Relaxed structures from a DFT study of C on Ga's site at the intrinsic stacking fault on (111) in GaSb (F-43m)

They can include metastable forms and reference structures, such as a clean host or a free molecule. Learned potentials proposed many of the starting structures, and made any amorphous part.

A guest at one site (CGa95Sb96, charge +1), relaxed in r2SCAN:
192
Lattice="13.009 -7.5107 0 0 15.0215 0 0 0 28.3559" pbc="T T T"
Sb 6.507 -3.757 2.647
Sb 10.833 -3.752 2.629
Sb 4.337 -0.001 2.634
Sb 8.675 -0.003 2.647
Sb 2.168 3.756 2.634
Sb 6.511 3.759 2.629
Sb 10.838 3.754 2.647
Sb 0 7.513 2.647
Sb 4.335 7.513 2.647
Sb 8.67 7.508 2.647
Sb 13.008 7.509 2.634
Sb 2.168 11.257 2.629
Ga 8.677 -5.011 3.534
Ga 13.002 -5.003 3.504
Ga 6.504 -1.252 3.524
Ga 10.846 -1.254 3.534
Ga 4.344 2.507 3.504
Ga 8.669 2.5 3.534
Ga 2.168 6.257 3.524
Ga 6.5 6.256 3.534
Ga 10.842 6.259 3.524
Ga -0.001 10.019 3.534
Ga 4.337 10.019 3.534
Ga 2.168 13.761 3.504
Sb 12.998 -5.002 6.162
Sb 6.505 -1.252 6.185
Sb 10.851 -1.256 6.199
Sb 4.347 2.509 6.161
Sb 8.665 2.496 6.199
Sb 13.007 2.514 6.199
Sb 2.168 6.259 6.185
Sb 6.495 6.255 6.199
Sb 10.841 6.258 6.184
Sb 4.338 10.024 6.199
Sb 8.681 10.007 6.199
Sb 2.168 13.757 6.161
Ga 2.169 1.251 6.974
Ga 10.856 -6.268 7.084
Ga 4.337 -2.487 7.084
Ga 8.674 -2.504 7.064
Ga 6.49 1.243 7.085
Ga 10.841 1.251 7.078
Ga 0.016 4.998 7.084
Ga 4.322 4.998 7.085
Ga 8.672 5.006 7.064
Ga 2.169 8.764 7.064
Ga 6.505 8.762 7.078
Ga 0.001 12.535 7.084
Sb 2.168 1.251 9.624
Sb 8.666 -2.5 9.719
Sb 10.841 1.251 9.738
Sb 8.679 5.01 9.719
Sb 2.168 8.754 9.719
Sb 6.505 8.762 9.739
Sb 10.868 -6.266 9.754
Sb 4.329 -2.478 9.754
Sb 6.478 1.245 9.755
Sb 0.019 4.987 9.754
Sb 4.318 4.987 9.755
Sb 0.008 12.544 9.754
Ga 10.834 -3.751 10.598
Ga 6.498 -3.746 10.613
Ga 8.661 0.001 10.614
Ga 6.513 3.759 10.598
Ga 10.849 3.765 10.613
Ga 0.006 7.5 10.613
Ga 4.332 7.5 10.614
Ga 8.685 7.512 10.613
Ga 2.169 11.257 10.598
Ga 0.071 0.041 10.651
Ga 4.267 0.041 10.651
Ga 2.169 3.674 10.65
Sb 6.45 -3.703 13.282
Sb 10.806 -3.734 13.265
Sb 8.599 0.022 13.282
Sb 6.54 3.776 13.265
Sb 10.897 3.809 13.282
Sb 0.017 7.437 13.282
Sb 4.318 7.436 13.282
Sb 8.746 7.533 13.282
Sb 2.169 11.225 13.265
Sb 0.281 0.162 13.38
Sb 4.056 0.162 13.379
Sb 2.168 3.432 13.379
C 2.166 1.251 14.147
Ga 10.932 -6.207 14.192
Ga 4.246 -2.45 14.192
Ga 8.64 -2.486 14.183
Ga 6.411 1.303 14.192
Ga 10.839 1.252 14.164
Ga 0.001 4.902 14.192
Ga 4.334 4.901 14.192
Ga 8.703 5.025 14.184
Ga 2.167 8.726 14.184
Ga 6.504 8.762 14.164
Ga 0.09 12.571 14.192
Sb 2.168 1.252 16.486
Sb 10.83 -6.246 16.844
Sb 8.672 -2.503 16.845
Sb 12.994 -2.498 16.844
Sb 6.517 1.265 16.844
Sb 10.841 1.252 16.83
Sb 4.353 5.012 16.844
Sb 8.675 5.009 16.845
Sb 2.169 8.762 16.845
Sb 6.505 8.763 16.831
Sb 0.005 12.502 16.844
Sb 4.333 12.503 16.844
Ga 0.019 0.011 17.617
Ga 4.319 0.012 17.617
Ga 2.169 3.735 17.617
Ga 10.837 -3.75 17.747
Ga 8.682 -0.001 17.729
Ga 13.007 0.01 17.729
Ga 10.836 3.749 17.729
Ga 6.512 3.76 17.746
Ga 4.34 7.52 17.729
Ga 8.665 7.51 17.729
Ga 2.17 11.261 17.747
Ga 6.512 11.26 17.729
Sb 0.037 0.022 20.299
Sb 4.299 0.022 20.299
Sb 2.168 3.713 20.299
Sb 10.837 -3.753 20.39
Sb 8.67 0.006 20.375
Sb 13.005 -0.005 20.375
Sb 6.508 3.758 20.39
Sb 10.847 3.755 20.375
Sb 4.34 7.506 20.375
Sb 8.675 7.517 20.376
Sb 2.168 11.262 20.39
Sb 6.498 11.266 20.375
Ga 2.168 -1.246 21.244
Ga 6.478 -1.235 21.213
Ga 0.005 2.502 21.244
Ga 4.332 2.501 21.243
Ga 2.168 6.229 21.213
Ga 10.868 6.275 21.213
Ga 8.668 -5.003 21.267
Ga 10.835 -1.248 21.267
Ga 8.678 2.508 21.267
Ga 6.51 6.262 21.267
Ga 0.001 10.009 21.267
Ga 4.336 10.009 21.267
Sb 8.669 -5.005 23.918
Sb 2.168 -1.247 23.902
Sb 6.487 -1.242 23.88
Sb 10.837 -1.25 23.918
Sb 0.004 2.501 23.902
Sb 4.332 2.501 23.901
Sb 8.675 2.505 23.918
Sb 2.168 6.24 23.88
Sb 6.507 6.261 23.918
Sb 10.857 6.268 23.88
Sb -0.001 10.011 23.918
Sb 4.336 10.011 23.918
Ga 10.843 -6.258 24.791
Ga 4.334 -2.501 24.79
Ga 8.658 -2.495 24.783
Ga 2.168 1.252 24.796
Ga 6.502 1.253 24.79
Ga 10.841 1.252 24.806
Ga 0 5.005 24.79
Ga 4.335 5.005 24.79
Ga 8.687 5.016 24.783
Ga 2.168 8.745 24.783
Ga 6.504 8.763 24.806
Ga 0.002 12.52 24.79
Sb 10.84 -6.259 27.449
Sb 4.336 -2.504 27.449
Sb 8.663 -2.499 27.443
Sb 6.504 1.251 27.449
Sb -0.001 5.007 27.449
Sb 4.336 5.007 27.449
Sb 8.682 5.012 27.443
Sb 2.168 8.751 27.443
Sb -0.001 12.517 27.449
Sb 2.168 1.251 27.451
Sb 10.84 1.251 27.461
Sb 6.504 8.762 27.461
Ga 6.503 -3.755 28.342
Ga 10.834 -3.752 28.324
Ga -0.001 -0.001 28.333
Ga 4.337 -0.001 28.333
Ga 8.671 0 28.342
Ga 2.168 3.756 28.333
Ga 6.511 3.759 28.324
Ga 10.842 3.756 28.342
Ga 0 7.509 28.342
Ga 4.336 7.509 28.342
Ga 8.674 7.511 28.342
Ga 2.168 11.258 28.324

A guest at one site (CGa95Sb96, charge +1), relaxed in r2SCAN:
192
Lattice="13.009 -7.5107 0 0 15.0215 0 0 0 28.3559" pbc="T T T"
Ga 6.515 -3.762 -0.002
Ga 6.494 3.749 -0.002
Ga 0 7.523 -0.002
Sb 10.839 -3.75 2.643
Sb -0.001 0 2.631
Sb 4.341 -0.002 2.643
Sb 8.672 0 2.636
Sb 2.169 3.761 2.643
Sb 10.836 3.751 2.643
Sb 4.336 7.511 2.636
Sb 8.666 7.509 2.643
Sb 2.172 11.262 2.643
Sb 6.526 -3.769 2.665
Sb 6.481 3.742 2.665
Sb -0.001 7.537 2.665
Ga 2.17 -1.253 3.502
Ga 6.512 -1.258 3.524
Ga 10.842 -1.243 3.525
Ga 0 2.506 3.502
Ga 8.663 2.5 3.525
Ga 2.166 6.268 3.525
Ga 6.497 6.253 3.525
Ga 10.839 6.258 3.502
Ga 4.345 10.011 3.524
Ga 8.701 -5.024 3.568
Ga 4.307 2.487 3.568
Ga 0 10.047 3.568
Sb 8.718 -5.034 6.249
Sb 2.178 -1.257 6.162
Sb 6.516 -1.26 6.183
Sb 10.841 -1.237 6.183
Sb -0.001 2.515 6.162
Sb 4.29 2.477 6.249
Sb 8.659 2.497 6.183
Sb 2.167 6.274 6.183
Sb 6.491 6.251 6.183
Sb 10.83 6.253 6.163
Sb 4.348 10.008 6.183
Sb -0.001 10.068 6.249
Ga 4.346 -2.509 7.05
Ga 10.919 -6.304 7.114
Ga 8.688 -2.51 7.074
Ga 2.089 1.207 7.113
Ga 6.491 1.242 7.075
Ga 10.839 1.269 7.074
Ga 0 5.019 7.05
Ga 4.32 5.001 7.075
Ga 8.662 5.001 7.05
Ga 2.17 8.779 7.074
Ga 6.518 8.753 7.075
Ga 0 12.609 7.113
Sb 4.365 -2.521 9.701
Sb 8.727 -2.548 9.725
Sb 6.437 1.226 9.725
Sb 10.852 1.323 9.725
Sb -0.001 5.041 9.701
Sb 4.28 4.962 9.725
Sb 8.642 4.99 9.702
Sb 6.571 8.737 9.725
Sb 2.157 8.832 9.725
Sb 11.116 -6.418 9.826
Sb 1.893 1.093 9.825
Sb 0 12.836 9.825
Ga 6.534 -3.772 10.61
Ga 10.927 -3.809 10.629
C 0.001 0.001 10.593
Ga 4.246 -0.048 10.629
Ga 8.673 0.001 10.614
Ga 2.081 3.702 10.63
Ga 6.475 3.738 10.611
Ga 10.844 3.858 10.63
Ga 0 7.545 10.61
Ga 4.337 7.511 10.614
Ga 8.763 7.463 10.63
Ga 2.165 11.368 10.629
Sb 0 -0.001 12.937
Sb 6.504 -3.756 13.274
Sb 10.843 -3.738 13.282
Sb 4.35 -0.012 13.282
Sb 8.672 0 13.28
Sb 10.824 3.748 13.282
Sb 2.165 3.772 13.282
Sb 6.505 3.755 13.275
Sb 0 7.51 13.274
Sb 4.336 7.51 13.28
Sb 8.658 7.499 13.282
Sb 2.185 11.259 13.282
Ga 10.854 -6.268 14.06
Ga 2.152 1.242 14.061
Ga -0.001 12.534 14.06
Ga 4.342 -2.508 14.185
Ga 8.661 -2.501 14.174
Ga 10.842 1.24 14.175
Ga 6.511 1.258 14.174
Ga -0.001 5.013 14.185
Ga 4.346 5.009 14.175
Ga 8.666 5.003 14.186
Ga 2.165 8.751 14.174
Ga 6.495 8.769 14.175
Sb 10.877 -6.278 16.759
Sb 4.345 -2.507 16.842
Sb 8.678 -2.505 16.837
Sb 2.136 1.232 16.76
Sb 6.503 1.25 16.837
Sb 10.843 1.256 16.837
Sb 0.002 5.015 16.842
Sb 4.335 5.005 16.837
Sb 8.668 5.004 16.842
Sb 2.17 8.767 16.837
Sb 6.51 8.761 16.837
Sb 0.002 12.557 16.76
Ga 6.513 -3.758 17.729
Ga 10.849 -3.776 17.694
Ga 0.003 0.001 17.727
Ga 4.318 0.006 17.694
Ga 8.676 0.001 17.727
Ga 2.165 3.735 17.694
Ga 6.501 3.752 17.73
Ga 10.859 3.771 17.694
Ga 0.003 7.518 17.73
Ga 4.339 7.511 17.727
Ga 8.696 7.517 17.694
Ga 2.156 11.282 17.694
Sb 6.506 -3.755 20.378
Sb 10.842 -3.768 20.354
Sb 0.001 0 20.378
Sb 4.327 0.006 20.354
Sb 8.674 0 20.377
Sb 2.17 3.742 20.354
Sb 6.506 3.755 20.378
Sb 10.853 3.761 20.354
Sb 0.001 7.51 20.378
Sb 4.337 7.51 20.377
Sb 8.685 7.517 20.354
Sb 2.159 11.272 20.354
Ga 10.843 -1.263 21.248
Ga 6.497 -1.247 21.248
Ga 8.683 2.509 21.248
Ga 2.17 6.248 21.248
Ga 6.515 6.264 21.248
Ga 4.329 10.02 21.248
Ga 8.676 -5.008 21.256
Ga 2.172 -1.253 21.257
Ga 0.002 2.506 21.257
Ga 4.336 2.502 21.257
Ga 10.84 6.258 21.257
Ga 0.002 10.016 21.256
Sb 8.674 -5.008 23.911
Sb 2.171 -1.253 23.915
Sb 10.842 -1.258 23.908
Sb 6.5 -1.25 23.908
Sb 0.001 2.506 23.915
Sb 4.337 2.503 23.911
Sb 8.678 2.506 23.908
Sb 2.168 6.253 23.908
Sb 6.51 6.261 23.908
Sb 10.839 6.257 23.915
Sb 0.001 10.015 23.911
Sb 4.332 10.017 23.908
Ga 10.842 -6.259 24.796
Ga 4.339 -2.505 24.806
Ga 8.67 -2.503 24.791
Ga 10.843 1.248 24.791
Ga 2.169 1.252 24.796
Ga 6.508 1.254 24.791
Ga 0.001 5.009 24.806
Ga 4.341 5.008 24.791
Ga 8.671 5.006 24.806
Ga 2.168 8.759 24.791
Ga 6.503 8.765 24.791
Ga 0.001 12.518 24.796
Sb 10.839 -6.258 27.454
Sb 4.343 -2.508 27.468
Sb 8.671 -2.503 27.451
Sb 2.169 1.252 27.454
Sb 6.505 1.252 27.451
Sb 10.841 1.25 27.451
Sb 0 5.014 27.468
Sb 4.337 5.007 27.451
Sb 8.666 5.003 27.468
Sb 2.168 8.761 27.451
Sb 6.503 8.763 27.451
Sb 0 12.516 27.454
Ga 10.838 -3.754 28.338
Ga 0 0 28.33
Ga 4.339 0.002 28.338
Ga 8.673 0 28.334
Ga 2.171 3.757 28.338
Ga 10.841 3.752 28.338
Ga 4.337 7.511 28.334
Ga 8.67 7.512 28.338
Ga 2.168 11.263 28.338

A guest at one site (CGa95Sb96, charge +1), relaxed in r2SCAN:
192
Lattice="13.009 -7.5107 0 0 15.0215 0 0 0 28.3559" pbc="T T T"
Sb 6.496 -3.75 2.625
Sb 10.842 -3.755 2.632
Sb 0.001 0 2.637
Sb 4.338 -0.001 2.632
Sb 8.673 0 2.645
Sb 2.169 3.756 2.632
Sb 6.514 3.76 2.625
Sb 10.841 3.755 2.632
Sb 0.001 7.5 2.625
Sb 4.337 7.51 2.645
Sb 8.673 7.51 2.632
Sb 2.169 11.266 2.632
Ga 8.667 -5.003 3.507
Ga 2.171 -1.253 3.518
Ga 6.504 -1.252 3.526
Ga 10.843 -1.253 3.526
Ga 0.001 2.505 3.518
Ga 4.344 2.507 3.507
Ga 8.674 2.505 3.526
Ga 2.168 6.257 3.526
Ga 6.508 6.259 3.526
Ga 10.841 6.258 3.518
Ga 0.001 10.007 3.507
Ga 4.337 10.016 3.526
Sb 8.666 -5.003 6.167
Sb 2.172 -1.254 6.175
Sb 6.506 -1.255 6.187
Sb 10.844 -1.251 6.187
Sb 0.001 2.506 6.175
Sb 4.345 2.508 6.167
Sb 8.672 2.505 6.187
Sb 2.167 6.26 6.187
Sb 6.506 6.256 6.187
Sb 10.84 6.257 6.175
Sb 0.001 10.006 6.167
Sb 4.34 10.015 6.187
Ga 10.835 -6.255 7.041
Ga 2.177 1.256 7.041
Ga 0.002 12.51 7.041
Ga 4.336 -2.502 7.074
Ga 8.678 -2.505 7.07
Ga 6.503 1.249 7.07
Ga 10.842 1.256 7.07
Ga 0.002 5.005 7.074
Ga 4.334 5.006 7.07
Ga 8.676 5.008 7.074
Ga 2.171 8.767 7.07
Ga 6.509 8.76 7.07
Sb 10.832 -6.254 9.697
Sb 4.333 -2.501 9.737
Sb 8.681 -2.507 9.732
Sb 6.499 1.247 9.732
Sb 2.178 1.257 9.697
Sb 10.841 1.259 9.732
Sb 0.001 5.002 9.737
Sb 4.33 5.004 9.732
Sb 8.678 5.009 9.737
Sb 2.17 8.77 9.732
Sb 6.512 8.758 9.732
Sb 0.001 12.507 9.697
Ga 0.001 0 10.518
Ga 6.507 -3.756 10.607
Ga 10.847 -3.769 10.629
Ga 4.324 0.003 10.629
Ga 8.674 0 10.616
Ga 2.165 3.742 10.629
Ga 6.505 3.755 10.606
Ga 10.852 3.766 10.629
Ga 0.001 7.512 10.607
Ga 4.338 7.511 10.616
Ga 8.688 7.514 10.629
Ga 2.16 11.277 10.629
Sb 0.001 0 13.185
Sb 6.508 -3.757 13.278
Sb 10.848 -3.783 13.316
Sb 4.309 0.007 13.316
Sb 8.673 0 13.293
Sb 2.162 3.727 13.316
Sb 6.502 3.753 13.278
Sb 10.862 3.775 13.316
Sb 0 7.514 13.278
Sb 4.337 7.51 13.293
Sb 8.7 7.518 13.316
Sb 2.148 11.285 13.316
Ga 10.912 -6.301 14.217
Ga 4.34 -2.507 14.168
Ga 8.677 -2.514 14.174
Ga 2.097 1.21 14.216
Ga 6.494 1.251 14.174
Ga 10.846 1.26 14.174
Ga -0.001 5.012 14.168
Ga 4.331 4.997 14.174
Ga 8.667 5.004 14.168
Ga 2.162 8.771 14.174
Ga 6.514 8.762 14.174
Ga 0 12.599 14.217
Sb 8.724 -2.552 16.84
Sb 4.366 -2.521 16.835
Sb 6.437 1.232 16.839
Sb 10.859 1.322 16.84
Sb 0 5.042 16.835
Sb 4.285 4.958 16.839
Sb 8.643 4.99 16.835
Sb 6.574 8.743 16.84
Sb 2.152 8.831 16.84
Sb 11.118 -6.419 16.943
Sb 1.892 1.092 16.942
Sb 0 12.838 16.943
Ga 6.536 -3.771 17.738
Ga 10.922 -3.81 17.749
C 0.002 0.001 17.718
Ga 4.249 -0.041 17.749
Ga 8.674 0.001 17.721
Ga 2.089 3.701 17.749
Ga 6.475 3.738 17.738
Ga 10.849 3.854 17.749
Ga 0.001 7.546 17.738
Ga 4.338 7.512 17.721
Ga 8.762 7.469 17.749
Ga 2.161 11.364 17.749
Sb 13.007 7.51 20.034
Sb 6.509 -3.759 20.383
Sb 10.833 -3.747 20.385
Sb 4.347 0.001 20.385
Sb 8.672 -0.001 20.37
Sb 10.835 3.744 20.385
Sb 2.174 3.764 20.385
Sb 6.498 3.752 20.383
Sb -0.001 7.517 20.383
Sb 4.335 7.51 20.37
Sb 8.66 7.512 20.385
Sb 2.172 11.255 20.385
Ga 2.147 -1.24 21.159
Ga -0.001 2.48 21.159
Ga 10.859 6.27 21.159
Ga 8.672 -5.007 21.273
Ga 6.515 -1.258 21.266
Ga 10.84 -1.24 21.266
Ga 4.336 2.503 21.273
Ga 8.661 2.496 21.266
Ga 2.168 6.271 21.266
Ga 6.492 6.253 21.266
Ga 0 10.014 21.273
Ga 4.346 10.007 21.266
Sb 2.129 -1.23 23.842
Sb -0.001 2.459 23.842
Sb 10.879 6.281 23.841
Sb 8.672 -5.008 23.921
Sb 10.837 -1.255 23.914
Sb 6.503 -1.248 23.914
Sb 4.336 2.503 23.921
Sb 8.676 2.502 23.914
Sb 2.171 6.256 23.914
Sb 6.505 6.263 23.914
Sb -0.001 10.014 23.921
Sb 4.332 10.013 23.914
Ga 10.846 -6.262 24.786
Ga 4.31 -2.488 24.752
Ga 8.669 -2.503 24.804
Ga 2.163 1.249 24.786
Ga 10.842 1.248 24.804
Ga 6.507 1.255 24.804
Ga 0 4.976 24.752
Ga 4.34 5.007 24.804
Ga 8.699 5.022 24.752
Ga 2.167 8.759 24.804
Ga 6.502 8.766 24.804
Ga 0 12.523 24.786
Sb 10.845 -6.262 27.443
Sb 4.32 -2.495 27.419
Sb 2.164 1.249 27.443
Sb 0 4.988 27.419
Sb 8.689 5.016 27.419
Sb 0 12.522 27.443
Sb 8.671 -2.503 27.455
Sb 10.841 1.249 27.455
Sb 6.507 1.253 27.455
Sb 4.339 5.008 27.455
Sb 2.168 8.76 27.455
Sb 6.502 8.764 27.455
Ga 10.842 -3.758 28.33
Ga 6.491 -3.747 28.321
Ga 0.001 0 28.338
Ga 4.334 0 28.33
Ga 8.673 0 28.344
Ga 2.168 3.753 28.33
Ga 6.519 3.763 28.321
Ga 10.843 3.757 28.33
Ga 0.001 7.494 28.321
Ga 4.337 7.511 28.344
Ga 8.676 7.511 28.33
Ga 2.167 11.268 28.33

A guest at one site (CGa95Sb96, charge +1), relaxed in r2SCAN:
192
Lattice="13.009 -7.5107 0 0 15.0215 0 0 0 28.3559" pbc="T T T"
Sb 6.503 -3.755 2.637
Sb 10.842 -3.755 2.642
Sb 0.039 0.022 2.565
Sb 4.3 0.022 2.565
Sb 8.673 0.004 2.637
Sb 2.169 3.713 2.565
Sb 6.506 3.756 2.642
Sb 10.845 3.755 2.638
Sb -0.001 7.509 2.637
Sb 4.34 7.509 2.637
Sb 8.675 7.515 2.637
Sb 2.17 11.266 2.642
Ga 8.673 -5.004 3.526
Ga 10.84 -1.251 3.526
Ga 2.17 -1.246 3.509
Ga 6.48 -1.236 3.477
Ga 0.006 2.502 3.508
Ga 4.333 2.502 3.508
Ga 8.676 2.507 3.526
Ga 2.17 6.229 3.477
Ga 6.509 6.26 3.526
Ga 10.869 6.275 3.477
Ga 0.003 10.012 3.526
Ga 4.337 10.012 3.526
Sb 6.491 -1.243 6.144
Sb 2.17 6.241 6.144
Sb 10.858 6.268 6.144
Sb 8.673 -5.007 6.178
Sb 10.842 -1.251 6.178
Sb 2.17 -1.247 6.166
Sb 0.006 2.501 6.166
Sb 4.334 2.501 6.166
Sb 8.676 2.504 6.178
Sb 6.508 6.26 6.178
Sb 0.002 10.012 6.178
Sb 4.339 10.013 6.178
Ga 8.663 -2.496 7.044
Ga 8.687 5.014 7.044
Ga 2.171 8.748 7.044
Ga 10.846 -6.259 7.053
Ga 4.337 -2.501 7.053
Ga 2.171 1.252 7.06
Ga 6.504 1.252 7.053
Ga 10.843 1.252 7.066
Ga 0.004 5.005 7.053
Ga 4.337 5.005 7.053
Ga 6.507 8.763 7.066
Ga 0.004 12.52 7.053
Sb 10.843 -6.261 9.71
Sb 4.339 -2.504 9.71
Sb 8.668 -2.501 9.703
Sb 6.506 1.249 9.71
Sb 2.17 1.251 9.715
Sb 10.842 1.251 9.721
Sb 0.003 5.007 9.709
Sb 4.336 5.007 9.71
Sb 8.68 5.01 9.703
Sb 2.17 8.755 9.703
Sb 6.506 8.762 9.721
Sb 0 12.518 9.71
Ga 6.507 -3.754 10.605
Ga 10.84 -3.754 10.59
Ga 0.001 -0.001 10.602
Ga 4.339 -0.001 10.602
Ga 8.673 -0.003 10.605
Ga 2.17 3.755 10.602
Ga 6.509 3.757 10.59
Ga 10.842 3.757 10.605
Ga 0.004 7.51 10.605
Ga 4.336 7.51 10.605
Ga 8.676 7.508 10.605
Ga 2.17 11.262 10.59
Sb 6.509 -3.754 13.28
Sb 10.841 -3.757 13.266
Sb 4.339 -0.003 13.275
Sb 8.673 -0.007 13.28
Sb 2.168 3.756 13.275
Sb 6.504 3.754 13.266
Sb 10.836 3.757 13.28
Sb 0.005 7.512 13.28
Sb 4.332 7.512 13.28
Sb 8.673 7.504 13.28
Sb 13.007 7.508 13.275
Sb 2.168 11.265 13.266
Ga 10.839 -6.258 14.164
Ga 8.681 -2.511 14.182
Ga 13.005 -2.506 14.165
Ga 10.84 1.25 14.164
Ga 2.168 1.25 14.157
Ga 6.505 1.252 14.165
Ga 4.338 5.005 14.164
Ga 8.663 5 14.182
Ga 2.167 8.771 14.182
Ga 6.504 8.761 14.164
Ga 0.001 12.514 14.165
Ga 4.334 12.514 14.165
Sb 4.34 -2.507 16.84
Sb 6.509 1.249 16.839
Sb 2.168 1.251 16.828
Sb 10.841 1.251 16.836
Sb -0.001 5.012 16.84
Sb 4.336 5.012 16.839
Sb 13.005 5.004 16.84
Sb 6.504 8.762 16.836
Sb 10.836 8.76 16.839
Sb 8.695 -2.517 16.862
Sb 8.65 4.994 16.862
Sb 2.168 8.788 16.862
Ga 6.513 -3.757 17.727
Ga 4.338 -0.001 17.705
Ga 8.679 -0.006 17.726
Ga 2.168 3.757 17.705
Ga 10.833 3.753 17.726
Ga 0.003 7.519 17.726
Ga 4.334 7.519 17.726
Ga 8.667 7.504 17.726
Ga -0.001 15.021 17.705
Ga 10.87 -3.772 17.767
Ga 6.475 3.738 17.767
Ga 2.168 11.299 17.767
Sb 6.515 -3.76 20.382
Sb 10.886 -3.782 20.445
Sb 4.346 -0.006 20.362
Sb 8.681 -0.008 20.382
Sb 6.458 3.729 20.445
Sb 2.167 3.767 20.362
Sb 10.828 3.75 20.382
Sb 0 7.523 20.382
Sb 4.333 7.523 20.382
Sb 8.662 7.503 20.382
Sb 12.997 7.505 20.363
Sb 2.167 11.32 20.445
Ga 8.685 -5.015 21.27
Ga 6.512 -1.257 21.256
Ga 10.854 -1.258 21.269
Ga 2.167 -1.161 21.312
Ga 0.078 2.458 21.312
Ga 4.258 2.459 21.312
Ga 8.659 2.495 21.27
Ga 13.007 2.519 21.27
Ga 2.167 6.269 21.256
Ga 6.49 6.253 21.269
Ga 10.831 6.254 21.256
Ga 4.337 10.03 21.27
Sb 8.736 -5.029 23.921
Sb 6.528 -1.266 23.911
Sb 10.891 -1.295 23.921
Sb 8.608 2.481 23.921
Sb 6.452 6.216 23.921
Sb 10.815 6.245 23.911
Sb 2.167 6.288 23.91
Sb 0.011 10.082 23.921
Sb 4.323 10.081 23.921
Sb 2.167 -0.936 24.026
Sb 0.272 2.346 24.026
Sb 4.063 2.347 24.025
Ga 10.928 -6.298 24.826
Ga 8.701 -2.519 24.806
Ga 4.326 -2.408 24.826
Ga 6.417 1.213 24.825
C 2.169 1.253 24.799
Ga 10.841 1.253 24.804
Ga 0.077 4.952 24.825
Ga 4.258 4.952 24.825
Ga 8.644 4.992 24.807
Ga 2.168 8.796 24.806
Ga 6.505 8.763 24.804
Ga 0.009 12.614 24.826
Sb 2.167 1.252 27.118
Sb 8.677 -2.505 27.456
Sb 13.002 -2.493 27.463
Sb 6.516 1.254 27.463
Sb 10.84 1.252 27.454
Sb 4.343 5.018 27.463
Sb 8.668 5.005 27.457
Sb 13.003 4.996 27.464
Sb 2.168 8.769 27.456
Sb 6.504 8.763 27.454
Sb 10.828 8.765 27.463
Sb 4.342 12.508 27.464
Ga 0.018 0.011 28.239
Ga 4.317 0.012 28.239
Ga 2.168 3.734 28.239
Ga 6.516 -3.761 28.346
Ga 10.84 -3.753 28.349
Ga 8.683 -0.006 28.346
Ga 10.829 3.75 28.346
Ga 6.506 3.757 28.349
Ga 0.001 7.525 28.346
Ga 4.336 7.524 28.345
Ga 8.662 7.505 28.346
Ga 2.169 11.266 28.349
